Relaxed structures from a DFT study of interstitial B at the metastable form of the coincidence interface of Al-terminated θ-CuAl2(001) with Ta-terminated WC-type TaN(0001)

They can include metastable forms and reference structures, such as a clean host or a free molecule. Learned potentials proposed many of the starting structures, and made any amorphous part.

A slab (Al62BCu31N45Ta60), relaxed in r2SCAN with the first 48 atoms held:
199
Lattice="6.0007 6.0007 0 -12.0015 6.0007 0 0 0 35.87" pbc="T T F"
N 1.967 2.003 13.746
N -9.244 5.205 13.701
N -1.64 5.608 13.749
N 5.959 5.995 13.748
N -4.458 6.418 13.737
N -7.236 7.208 13.728
N -5.248 9.198 13.729
N -0.849 2.811 13.8
N -3.647 3.6 13.75
N 3.955 4.006 13.758
N -6.449 4.395 13.77
N 1.171 4.793 13.791
N 3.167 6.791 13.792
N 0.359 7.603 13.777
N -2.434 8.411 13.771
Ta -2.058 4.021 15.233
Ta -4.83 4.807 15.187
Ta -7.667 5.622 15.172
Ta -0.032 5.969 15.22
Ta -10.415 6.375 15.155
Ta -2.847 6.792 15.186
Ta 1.994 7.993 15.224
Ta -8.406 8.381 15.191
Ta -3.663 9.628 15.174
Ta -6.42 10.367 15.196
Ta -1.217 1.165 15.271
Ta 0.796 3.179 15.269
Ta 2.786 5.175 15.32
Ta -5.641 7.603 15.251
Ta -0.816 8.777 15.311
Cu -6.507 4.689 17.241
Cu -2.725 8.471 17.238
Cu -9.609 7.434 17.337
Cu -5.468 11.582 17.341
Cu -2.266 2.542 17.418
Cu -0.575 4.23 17.422
Al -4.4 3.554 17.631
Al -8.997 4.958 17.6
Al -4.42 6.395 17.588
Al -1.588 6.365 17.612
Al 1.157 6.792 17.597
Al -7.696 9.639 17.56
Al -7.13 7.01 17.697
Al -5.054 9.099 17.7
Al 0.059 1.906 17.804
Al 1.781 4.058 17.799
Al 3.898 6.176 17.794
Al -0.806 8.773 18.719
Ta -1.244 1.205 6.514
Ta 0.756 3.206 6.514
Ta -2.042 4.003 6.514
Ta -4.841 4.802 6.507
Ta 2.757 5.206 6.514
Ta -7.642 5.603 6.5
Ta -0.041 6.003 6.515
Ta -10.445 6.406 6.503
Ta -2.84 6.802 6.507
Ta -5.642 7.604 6.5
Ta 1.959 8.003 6.515
Ta -8.445 8.406 6.504
Ta -0.84 8.802 6.508
Ta -3.642 9.604 6.5
Ta -6.445 10.406 6.504
N 1.955 2.007 7.98
N -0.843 2.804 7.99
N -3.642 3.603 7.987
N 3.955 4.007 7.981
N -6.442 4.402 7.979
N 1.157 4.805 7.99
N -9.245 5.205 7.973
N -1.641 5.603 7.987
N 5.955 6.007 7.98
N -4.442 6.403 7.978
N 3.157 6.805 7.99
N -7.245 7.206 7.973
N 0.358 7.604 7.988
N -2.441 8.404 7.979
N -5.245 9.206 7.974
Ta -1.239 1.2 9.416
Ta 0.762 3.2 9.416
Ta -2.037 3.998 9.415
Ta -4.837 4.797 9.405
Ta 2.762 5.2 9.417
Ta -7.637 5.598 9.396
Ta -0.036 5.998 9.416
Ta -10.44 6.4 9.399
Ta -2.836 6.798 9.405
Ta -5.637 7.599 9.397
Ta 1.964 7.998 9.416
Ta -8.439 8.401 9.401
Ta -0.836 8.798 9.41
Ta -3.637 9.599 9.396
Ta -6.439 10.401 9.402
N -9.241 5.202 10.846
N 1.957 2.007 10.859
N -0.841 2.802 10.879
N -3.64 3.599 10.87
N 3.957 4.005 10.863
N -6.441 4.398 10.861
N 1.161 4.802 10.88
N -1.638 5.602 10.87
N 5.955 6.005 10.86
N -4.441 6.402 10.858
N 3.16 6.801 10.881
N -7.241 7.203 10.851
N 0.36 7.602 10.875
N -2.436 8.402 10.861
N -5.242 9.202 10.851
Ta -1.239 1.201 12.337
Ta 0.761 3.2 12.336
Ta -2.037 3.999 12.325
Ta -4.84 4.798 12.311
Ta 2.763 5.2 12.34
Ta -7.637 5.597 12.295
Ta -0.035 6 12.329
Ta -10.441 6.402 12.293
Ta -2.836 6.801 12.311
Ta -5.639 7.6 12.303
Ta 1.962 7.997 12.33
Ta -8.439 8.402 12.305
Ta -0.837 8.799 12.333
Ta -3.636 9.598 12.295
Ta -6.441 10.401 12.306
Cu -3.433 1.902 19.348
Cu -8.829 8.347 19.333
Cu -6.39 10.764 19.325
Cu -5.909 5.176 19.438
Cu 0.056 5.397 19.358
Cu -3.198 7.885 19.436
Al -1.895 3.857 19.815
Al -10.276 6.234 19.874
Al -1.154 1.064 20.378
Al 0.899 3.108 20.391
Al -8.313 4.276 20.588
Al -7.08 7.111 20.626
Al -5.146 9.024 20.634
Al -5.144 3.079 20.75
Al -3.845 5.827 20.71
Al 3.758 4.198 20.759
Al 1.917 6.055 20.758
Al -1.109 7.127 20.759
Cu -3.068 2.155 21.721
Cu -0.181 5.044 21.72
Cu -9.172 8.029 21.692
Cu -6.06 11.14 21.661
Cu -6.116 5.112 21.797
Cu -3.14 8.097 21.804
Al 0.805 1.161 22.858
Al -1.07 3.045 22.94
Al 3.856 6.096 22.937
Al -7.064 9.018 22.947
Al -1.116 9.089 22.943
Al 1.897 4.105 22.954
Al -4.061 4.162 23.035
Al -8.19 6.035 22.957
Al -2.201 6.043 23.044
Al -5.139 7.133 22.974
Al 0.805 7.179 22.997
Al -4.069 10.15 22.957
Cu -0.121 5.092 24.142
Cu -9.147 8.084 24.14
Cu -6.132 11.117 24.07
Cu -3.13 2.118 24.171
Cu -6.12 5.121 24.183
Cu -3.125 8.12 24.247
Al -10.092 6.045 25.147
Al 3.837 4.124 25.217
Al 1.919 6.066 25.23
Al -1.103 1.143 25.296
Al 0.808 3.024 25.296
Al -5.188 3.08 25.314
Al -8.139 4.133 25.298
Al -2.172 4.142 25.282
Al -1.09 7.142 25.255
Al -7.099 7.185 25.255
Al -5.155 9.092 25.278
Al -4.058 6.091 25.406
Cu -6.169 5.18 26.529
Cu -6.082 11.019 26.548
Cu -3.311 2.094 26.737
Cu 0.02 5.105 26.711
Cu -9.073 7.991 26.707
Cu -3.163 8.162 26.742
Al 0.74 1.088 27.492
Al -9.439 4.93 27.5
Al -2.149 5.854 27.498
Al 0.179 7.635 27.516
Al -1.231 3.065 27.614
Cu 4.39 6.547 27.713
Al -4.241 4.165 27.807
Al -7.933 9.957 27.885
Al 1.409 3.491 27.996
Al 2.125 5.949 27.975
Al -7.109 7.031 27.984
Al -5.401 9.189 28.031
Al -7.013 3.721 28.576
B -5.835 5.409 28.602
Al -4.325 6.817 28.632
Al -3.268 9.031 29.49

A slab (Al62Cu31N45Ta60), relaxed in r2SCAN with the first 48 atoms held:
198
Lattice="6.0007 6.0007 0 -12.0015 6.0007 0 0 0 35.87" pbc="T T F"
N 1.967 2.003 13.746
N -9.244 5.205 13.701
N -1.64 5.608 13.749
N 5.959 5.995 13.748
N -4.458 6.418 13.737
N -7.236 7.208 13.728
N -5.248 9.198 13.729
N -0.849 2.811 13.8
N -3.647 3.6 13.75
N 3.955 4.006 13.758
N -6.449 4.395 13.77
N 1.171 4.793 13.791
N 3.167 6.791 13.792
N 0.359 7.603 13.777
N -2.434 8.411 13.771
Ta -2.058 4.021 15.233
Ta -4.83 4.807 15.187
Ta -7.667 5.622 15.172
Ta -0.032 5.969 15.22
Ta -10.415 6.375 15.155
Ta -2.847 6.792 15.186
Ta 1.994 7.993 15.224
Ta -8.406 8.381 15.191
Ta -3.663 9.628 15.174
Ta -6.42 10.367 15.196
Ta -1.217 1.165 15.271
Ta 0.796 3.179 15.269
Ta 2.786 5.175 15.32
Ta -5.641 7.603 15.251
Ta -0.816 8.777 15.311
Cu -6.507 4.689 17.241
Cu -2.725 8.471 17.238
Cu -9.609 7.434 17.337
Cu -5.468 11.582 17.341
Cu -2.266 2.542 17.418
Cu -0.575 4.23 17.422
Al -4.4 3.554 17.631
Al -8.997 4.958 17.6
Al -4.42 6.395 17.588
Al -1.588 6.365 17.612
Al 1.157 6.792 17.597
Al -7.696 9.639 17.56
Al -7.13 7.01 17.697
Al -5.054 9.099 17.7
Al 0.059 1.906 17.804
Al 1.781 4.058 17.799
Al 3.898 6.176 17.794
Al -0.806 8.773 18.719
Ta -1.244 1.205 6.514
Ta 0.756 3.206 6.514
Ta -2.042 4.003 6.514
Ta -4.841 4.802 6.507
Ta 2.757 5.206 6.514
Ta -7.642 5.603 6.5
Ta -0.041 6.003 6.515
Ta -10.445 6.406 6.503
Ta -2.84 6.802 6.507
Ta -5.642 7.604 6.5
Ta 1.959 8.003 6.515
Ta -8.445 8.406 6.504
Ta -0.84 8.802 6.508
Ta -3.642 9.604 6.5
Ta -6.445 10.406 6.504
N 1.955 2.007 7.98
N -0.843 2.804 7.99
N -3.642 3.603 7.987
N 3.955 4.007 7.981
N -6.442 4.402 7.979
N 1.157 4.805 7.99
N -9.245 5.205 7.973
N -1.641 5.603 7.987
N 5.955 6.007 7.98
N -4.442 6.403 7.978
N 3.157 6.805 7.991
N -7.245 7.206 7.973
N 0.358 7.604 7.988
N -2.441 8.404 7.979
N -5.245 9.206 7.974
Ta -1.239 1.2 9.416
Ta 0.762 3.2 9.416
Ta -2.037 3.998 9.415
Ta -4.837 4.797 9.406
Ta 2.762 5.2 9.417
Ta -7.637 5.598 9.396
Ta -0.036 5.998 9.416
Ta -10.44 6.4 9.399
Ta -2.836 6.798 9.405
Ta -5.637 7.599 9.397
Ta 1.964 7.998 9.416
Ta -8.439 8.401 9.401
Ta -0.836 8.798 9.41
Ta -3.637 9.599 9.396
Ta -6.439 10.401 9.402
N -9.241 5.202 10.846
N 1.957 2.007 10.859
N -0.841 2.802 10.879
N -3.64 3.599 10.87
N 3.957 4.005 10.863
N -6.441 4.398 10.861
N 1.161 4.802 10.88
N -1.638 5.602 10.87
N 5.955 6.005 10.86
N -4.441 6.402 10.858
N 3.16 6.801 10.881
N -7.241 7.203 10.851
N 0.36 7.602 10.875
N -2.436 8.402 10.862
N -5.242 9.202 10.851
Ta -1.239 1.201 12.338
Ta 0.761 3.2 12.336
Ta -2.037 3.999 12.325
Ta -4.84 4.798 12.311
Ta 2.763 5.199 12.34
Ta -7.637 5.597 12.295
Ta -0.035 6 12.329
Ta -10.441 6.402 12.293
Ta -2.836 6.801 12.311
Ta -5.639 7.6 12.303
Ta 1.962 7.997 12.33
Ta -8.439 8.402 12.305
Ta -0.837 8.799 12.333
Ta -3.636 9.598 12.295
Ta -6.441 10.401 12.306
Cu -3.428 1.891 19.337
Cu -8.826 8.349 19.338
Cu -6.385 10.772 19.329
Cu -5.927 5.19 19.429
Cu 0.039 5.39 19.351
Cu -3.198 7.893 19.436
Al -1.932 3.877 19.844
Al -10.279 6.238 19.884
Al -1.15 1.057 20.379
Al 0.886 3.114 20.389
Al -8.326 4.292 20.608
Al -7.07 7.122 20.637
Al -5.13 9.052 20.635
Al -5.14 3.079 20.726
Al -3.86 5.84 20.701
Al 1.907 6.041 20.739
Al -1.103 7.127 20.747
Al 3.761 4.208 20.757
Cu -3.069 2.14 21.695
Cu -0.188 5.045 21.718
Cu -9.185 8.033 21.683
Cu -6.063 11.146 21.689
Cu -6.129 5.102 21.778
Cu -3.13 8.109 21.796
Al 0.817 1.147 22.911
Al -1.079 3.047 22.925
Al 1.876 4.129 22.944
Al 3.868 6.075 22.948
Al -5.156 7.128 22.947
Al -7.059 9.04 22.944
Al -4.054 4.157 23
Al -8.181 6.045 22.987
Al -2.189 6.047 23.027
Al 0.807 7.151 22.979
Al -1.105 9.081 22.964
Al -4.074 10.156 22.991
Cu -3.111 2.1 24.123
Cu -9.139 8.11 24.095
Cu -6.109 11.099 24.131
Cu -6.123 5.1 24.167
Cu -0.147 5.1 24.171
Cu -3.134 8.122 24.202
Al -5.177 3.031 25.241
Al 1.924 6.031 25.209
Al -1.069 1.129 25.297
Al 0.803 3.046 25.289
Al 3.878 4.101 25.294
Al -2.18 4.158 25.303
Al -10.05 6.054 25.26
Al -4.078 6.079 25.336
Al -1.104 7.137 25.32
Al -7.106 7.152 25.303
Al -5.209 9.01 25.339
Al -8.162 4.157 25.367
Cu -3.227 2.027 26.646
Cu -6.123 5.075 26.585
Cu -9.127 8.146 26.577
Cu -3.175 8.141 26.615
Cu -6.078 10.953 26.611
Cu -0.058 5.14 26.77
Al -1.153 2.983 27.549
Al -3.988 4.184 27.491
Al 0.34 7.654 27.52
Al 0.903 0.968 27.592
Al -8.074 6.195 27.624
Al -2.214 6.105 27.715
Cu 4.472 6.526 27.711
Al -3.928 10.349 27.655
Al -5.01 6.793 27.796
Al 2.188 5.939 27.939
Al 1.395 3.495 27.98
Al -1.398 9.496 28.001
Al -7.958 9.974 28.023
Al -5.788 9.024 28.972
Al -3.3 8.235 29.31

A slab (Al62BCu31N45Ta60), relaxed in r2SCAN with the first 48 atoms held:
199
Lattice="6.0007 6.0007 0 -12.0015 6.0007 0 0 0 35.87" pbc="T T F"
N 1.967 2.003 13.746
N -9.244 5.205 13.701
N -1.64 5.608 13.749
N 5.959 5.995 13.748
N -4.458 6.418 13.737
N -7.236 7.208 13.728
N -5.248 9.198 13.729
N -0.849 2.811 13.8
N -3.647 3.6 13.75
N 3.955 4.006 13.758
N -6.449 4.395 13.77
N 1.171 4.793 13.791
N 3.167 6.791 13.792
N 0.359 7.603 13.777
N -2.434 8.411 13.771
Ta -2.058 4.021 15.233
Ta -4.83 4.807 15.187
Ta -7.667 5.622 15.172
Ta -0.032 5.969 15.22
Ta -10.415 6.375 15.155
Ta -2.847 6.792 15.186
Ta 1.994 7.993 15.224
Ta -8.406 8.381 15.191
Ta -3.663 9.628 15.174
Ta -6.42 10.367 15.196
Ta -1.217 1.165 15.271
Ta 0.796 3.179 15.269
Ta 2.786 5.175 15.32
Ta -5.641 7.603 15.251
Ta -0.816 8.777 15.311
Cu -6.507 4.689 17.241
Cu -2.725 8.471 17.238
Cu -9.609 7.434 17.337
Cu -5.468 11.582 17.341
Cu -2.266 2.542 17.418
Cu -0.575 4.23 17.422
Al -4.4 3.554 17.631
Al -8.997 4.958 17.6
Al -4.42 6.395 17.588
Al -1.588 6.365 17.612
Al 1.157 6.792 17.597
Al -7.696 9.639 17.56
Al -7.13 7.01 17.697
Al -5.054 9.099 17.7
Al 0.059 1.906 17.804
Al 1.781 4.058 17.799
Al 3.898 6.176 17.794
Al -0.806 8.773 18.719
Ta -1.244 1.205 6.514
Ta 0.756 3.205 6.514
Ta -2.041 4.003 6.514
Ta -4.84 4.802 6.507
Ta 2.757 5.205 6.514
Ta -7.642 5.603 6.5
Ta -0.041 6.003 6.515
Ta -10.445 6.406 6.503
Ta -2.84 6.802 6.507
Ta -5.642 7.604 6.5
Ta 1.959 8.003 6.515
Ta -8.445 8.406 6.504
Ta -0.84 8.802 6.508
Ta -3.642 9.604 6.5
Ta -6.445 10.406 6.504
N 1.955 2.007 7.98
N -0.843 2.804 7.99
N -3.642 3.602 7.987
N 3.955 4.007 7.981
N -6.442 4.402 7.979
N 1.157 4.805 7.99
N -9.245 5.205 7.973
N -1.641 5.603 7.987
N 5.955 6.007 7.98
N -4.442 6.403 7.978
N 3.157 6.805 7.99
N -7.245 7.206 7.973
N 0.359 7.603 7.988
N -2.441 8.403 7.979
N -5.245 9.206 7.974
Ta -1.239 1.199 9.416
Ta 0.762 3.2 9.416
Ta -2.037 3.998 9.415
Ta -4.837 4.797 9.405
Ta 2.762 5.2 9.417
Ta -7.637 5.598 9.396
Ta -0.036 5.998 9.416
Ta -10.44 6.4 9.399
Ta -2.836 6.798 9.405
Ta -5.637 7.599 9.397
Ta 1.964 7.998 9.416
Ta -8.439 8.401 9.401
Ta -0.836 8.797 9.409
Ta -3.637 9.599 9.396
Ta -6.439 10.401 9.402
N -9.241 5.201 10.847
N 1.957 2.006 10.859
N -0.841 2.802 10.879
N -3.64 3.599 10.87
N 3.957 4.005 10.863
N -6.441 4.397 10.861
N 1.161 4.802 10.88
N -1.638 5.601 10.87
N 5.956 6.005 10.86
N -4.441 6.402 10.858
N 3.16 6.801 10.881
N -7.24 7.203 10.851
N 0.36 7.602 10.875
N -2.436 8.402 10.862
N -5.242 9.202 10.851
Ta -1.239 1.2 12.337
Ta 0.761 3.2 12.336
Ta -2.037 3.998 12.325
Ta -4.84 4.797 12.311
Ta 2.763 5.199 12.34
Ta -7.637 5.597 12.295
Ta -0.034 6 12.329
Ta -10.441 6.402 12.293
Ta -2.837 6.801 12.311
Ta -5.639 7.6 12.303
Ta 1.962 7.997 12.33
Ta -8.439 8.402 12.305
Ta -0.837 8.799 12.333
Ta -3.636 9.598 12.295
Ta -6.441 10.4 12.306
Cu -3.45 1.897 19.331
Cu -8.823 8.338 19.337
Cu -6.384 10.771 19.307
Cu -5.926 5.195 19.437
Cu 0.032 5.392 19.366
Cu -3.202 7.882 19.444
Al -1.917 3.861 19.832
Al -10.258 6.22 19.907
Al -1.132 1.06 20.349
Al 0.882 3.121 20.397
Al -8.288 4.285 20.605
Al -5.142 9.055 20.622
Al -5.163 3.093 20.742
Al 3.768 4.207 20.735
Al -3.865 5.843 20.732
Al 1.915 6.041 20.735
Al -7.066 7.119 20.655
Al -1.107 7.14 20.769
Cu -6.05 11.161 21.647
Cu -3.049 2.171 21.651
Cu -9.184 8.044 21.679
Cu -6.137 5.109 21.82
Cu -0.165 5.074 21.753
Cu -3.148 8.122 21.808
Al 0.819 1.163 22.886
Al -1.058 3.079 22.924
Al 3.882 6.076 22.882
Al -7.07 9.047 22.898
Al -4.062 10.204 22.934
Al 1.881 4.137 22.971
Al -4.06 4.207 23.001
Al -8.179 6.052 22.997
Al -5.182 7.118 22.983
Al 0.773 7.143 22.976
Al -1.134 9.107 23.005
Al -2.184 6.066 23.068
Cu -3.11 2.093 23.995
Cu -9.156 8.108 24.101
Cu -6.115 11.147 24.081
Cu -0.152 5.115 24.229
Cu -3.178 8.121 24.203
Cu -6.158 5.113 24.302
Al -5.196 2.967 25.108
Al 3.826 4.137 25.159
Al -5.24 9.109 25.155
Al -1.035 1.178 25.256
Al -2.133 4.164 25.337
Al 1.886 6.043 25.314
Al -10.06 6.087 25.289
Al -7.139 7.19 25.273
Al 0.84 3.106 25.364
Al -4.107 6.003 25.399
Al -1.198 7.119 25.409
Al -2.222 10.103 25.441
Cu -3.145 2.086 26.302
Cu -3.446 8.081 26.616
Cu -6.211 11.069 26.575
Cu -9.1 8.164 26.679
Cu -6.079 4.588 26.838
Cu -0.065 5.276 26.922
Al 0.776 1.058 27.577
Al -8.033 6.025 27.571
Al 0.52 7.966 27.579
Al -6.221 8.569 27.561
Al -3.761 4.072 27.731
Al -4.12 10.392 27.656
Al -1.282 3.083 27.819
Al -2.213 6.299 27.83
Cu 4.3 6.683 27.792
Al 3.868 4.235 27.88
Al 1.331 3.542 28.072
Al -4.963 6.35 28.083
Al -1.726 9.223 28.113
Al 2.036 6.056 28.297
B -3.262 2.08 28.384
Al -3.838 8.29 29.334

A slab (Al62BCu31N45Ta60), relaxed in r2SCAN with the first 48 atoms held:
199
Lattice="6.0007 6.0007 0 -12.0015 6.0007 0 0 0 35.87" pbc="T T F"
N 1.967 2.003 13.746
N -9.244 5.205 13.701
N -1.64 5.608 13.749
N 5.959 5.995 13.748
N -4.458 6.418 13.737
N -7.236 7.208 13.728
N -5.248 9.198 13.729
N -0.849 2.811 13.8
N -3.647 3.6 13.75
N 3.955 4.006 13.758
N -6.449 4.395 13.77
N 1.171 4.793 13.791
N 3.167 6.791 13.792
N 0.359 7.603 13.777
N -2.434 8.411 13.771
Ta -2.058 4.021 15.233
Ta -4.83 4.807 15.187
Ta -7.667 5.622 15.172
Ta -0.032 5.969 15.22
Ta -10.415 6.375 15.155
Ta -2.847 6.792 15.186
Ta 1.994 7.993 15.224
Ta -8.406 8.381 15.191
Ta -3.663 9.628 15.174
Ta -6.42 10.367 15.196
Ta -1.217 1.165 15.271
Ta 0.796 3.179 15.269
Ta 2.786 5.175 15.32
Ta -5.641 7.603 15.251
Ta -0.816 8.777 15.311
Cu -6.507 4.689 17.241
Cu -2.725 8.471 17.238
Cu -9.609 7.434 17.337
Cu -5.468 11.582 17.341
Cu -2.266 2.542 17.418
Cu -0.575 4.23 17.422
Al -4.4 3.554 17.631
Al -8.997 4.958 17.6
Al -4.42 6.395 17.588
Al -1.588 6.365 17.612
Al 1.157 6.792 17.597
Al -7.696 9.639 17.56
Al -7.13 7.01 17.697
Al -5.054 9.099 17.7
Al 0.059 1.906 17.804
Al 1.781 4.058 17.799
Al 3.898 6.176 17.794
Al -0.806 8.773 18.719
Ta -1.244 1.205 6.514
Ta 0.756 3.205 6.514
Ta -2.042 4.003 6.514
Ta -4.841 4.802 6.507
Ta 2.757 5.206 6.515
Ta -7.642 5.603 6.5
Ta -0.041 6.003 6.515
Ta -10.445 6.406 6.503
Ta -2.84 6.802 6.507
Ta -5.642 7.604 6.5
Ta 1.959 8.003 6.515
Ta -8.445 8.406 6.504
Ta -0.84 8.802 6.508
Ta -3.642 9.604 6.5
Ta -6.445 10.406 6.504
N 1.955 2.007 7.98
N -0.843 2.804 7.99
N -3.642 3.603 7.987
N 3.955 4.007 7.981
N -6.442 4.402 7.979
N 1.157 4.805 7.99
N -9.245 5.205 7.973
N -1.641 5.603 7.987
N 5.955 6.007 7.98
N -4.442 6.403 7.978
N 3.157 6.805 7.991
N -7.245 7.206 7.973
N 0.358 7.604 7.988
N -2.441 8.403 7.979
N -5.245 9.206 7.974
Ta -1.239 1.199 9.416
Ta 0.762 3.2 9.416
Ta -2.037 3.998 9.415
Ta -4.837 4.797 9.406
Ta 2.762 5.2 9.417
Ta -7.637 5.598 9.396
Ta -0.036 5.998 9.416
Ta -10.44 6.4 9.399
Ta -2.836 6.798 9.406
Ta -5.638 7.599 9.397
Ta 1.964 7.998 9.416
Ta -8.439 8.401 9.401
Ta -0.836 8.798 9.41
Ta -3.637 9.599 9.396
Ta -6.439 10.401 9.402
N -9.241 5.201 10.846
N 1.957 2.006 10.859
N -0.841 2.802 10.879
N -3.64 3.599 10.87
N 3.957 4.005 10.863
N -6.441 4.398 10.861
N 1.161 4.802 10.88
N -1.638 5.601 10.87
N 5.955 6.005 10.86
N -4.441 6.402 10.858
N 3.16 6.801 10.881
N -7.241 7.203 10.851
N 0.36 7.602 10.876
N -2.437 8.402 10.862
N -5.242 9.202 10.852
Ta -1.239 1.2 12.338
Ta 0.761 3.2 12.336
Ta -2.038 3.998 12.325
Ta -4.84 4.798 12.311
Ta 2.763 5.199 12.34
Ta -7.637 5.597 12.295
Ta -0.035 6 12.329
Ta -10.441 6.402 12.293
Ta -2.837 6.801 12.311
Ta -5.639 7.6 12.303
Ta 1.962 7.996 12.33
Ta -8.439 8.402 12.305
Ta -0.837 8.799 12.333
Ta -3.636 9.598 12.296
Ta -6.441 10.4 12.306
Cu 0.043 5.408 19.343
Cu -8.834 8.355 19.314
Cu -6.379 10.782 19.327
Cu -3.445 1.929 19.361
Cu -5.934 5.181 19.448
Cu -3.221 7.904 19.442
Al -1.91 3.873 19.848
Al -10.262 6.232 19.893
Al -1.168 1.067 20.388
Al 0.884 3.109 20.378
Al -8.31 4.266 20.602
Al -7.094 7.124 20.619
Al -5.15 9.044 20.64
Al 3.755 4.207 20.732
Al -3.896 5.851 20.729
Al 1.907 6.048 20.73
Al -5.186 3.083 20.778
Al -1.127 7.138 20.753
Cu -9.197 8.033 21.647
Cu -3.116 2.13 21.74
Cu -0.21 5.036 21.688
Cu -6.075 11.148 21.679
Cu -6.152 5.13 21.819
Cu -3.154 8.125 21.821
Al 0.797 1.162 22.867
Al -1.121 3.021 22.91
Al 1.877 4.12 22.897
Al -8.229 6.054 22.945
Al -7.086 9.056 22.901
Al -2.252 6.026 22.976
Al 3.842 6.094 22.961
Al -5.172 7.158 23
Al 0.808 7.178 22.976
Al -1.133 9.127 23.002
Al -4.084 10.175 22.987
Al -4.111 4.165 23.071
Cu -0.15 5.074 24.065
Cu -9.199 8.127 24.08
Cu -6.135 11.132 24.121
Cu -3.162 2.096 24.195
Cu -6.154 5.162 24.262
Cu -3.148 8.145 24.265
Al 3.828 4.15 25.147
Al -7.188 7.222 25.147
Al -1.026 7.154 25.067
Al 0.725 3.004 25.23
Al -2.263 4.123 25.296
Al -10.15 6.108 25.252
Al -5.201 9.098 25.274
Al -1.181 1.1 25.372
Al -5.209 3.16 25.367
Al -8.176 4.227 25.408
Al 1.88 6.049 25.364
Al -4.034 6.135 25.398
Cu -0.237 5.091 26.422
Cu -2.623 8.061 26.715
Cu -9.188 8.292 26.671
Cu -6.136 11 26.709
Cu -3.455 2.098 26.788
Cu -6.118 5.584 26.797
Al 0.699 1.194 27.527
Al -8.549 6.096 27.474
Al -0.119 7.471 27.517
Al -6.684 8.368 27.458
Al -4.075 4.362 27.58
Al -1.394 3.289 27.789
Al 3.76 4.402 27.837
Al -4.069 9.902 27.752
Cu 4.324 6.772 27.853
Al 1.228 3.731 27.977
Al -4.498 7.052 28.048
Al -7.227 3.853 28.059
Al 1.965 6.229 28.397
B -0.062 5.393 28.494
Al -2.12 5.892 28.556
Al -2.677 8.288 29.494
